Relaxed crystal structures

NaCuSe2 (Pnnm), relaxed in r2SCAN+rVV10:
{"group": "Pnnm", "cell": {"a": 6.679, "b": 7.461, "c": 3.533}, "sites": [["Na", "2a", 0, 0, 0], ["Cu", "2d", 0, 0.5, 0.5], ["Se", "4g", 0.1703, 0.3618, 0]]}

NaCuSe2 (P21/c), relaxed in r2SCAN+rVV10:
{"group": "P2_1/c", "cell": {"a": 5.962, "b": 5.588, "c": 10.064, "beta": 93.03}, "sites": [["Na", "4e", 0.3235, 0.4545, 0.1596], ["Cu", "4e", 0.0002, 0.8854, 0.1086], ["Se", "4e", 0.2951, 0.83, 0.9504], ["Se", "4e", 0.1763, 0.0259, 0.3135]]}

NaCuSe2 (Pnnm), relaxed in r2SCANh:
{"group": "Pnnm", "cell": {"a": 6.766, "b": 7.557, "c": 3.534}, "sites": [["Na", "2a", 0, 0, 0], ["Cu", "2d", 0, 0.5, 0.5], ["Se", "4g", 0.1673, 0.3643, 0]]}

NaCuSe2 (P21/c), relaxed in r2SCANh:
{"group": "P2_1/c", "cell": {"a": 6.063, "b": 5.586, "c": 10.194, "beta": 91.85}, "sites": [["Na", "4e", 0.3292, 0.4644, 0.1637], ["Cu", "4e", -0.0001, 0.8814, 0.1071], ["Se", "4e", 0.2874, 0.8211, 0.9456], ["Se", "4e", 0.1727, 0.0216, 0.3098]]}
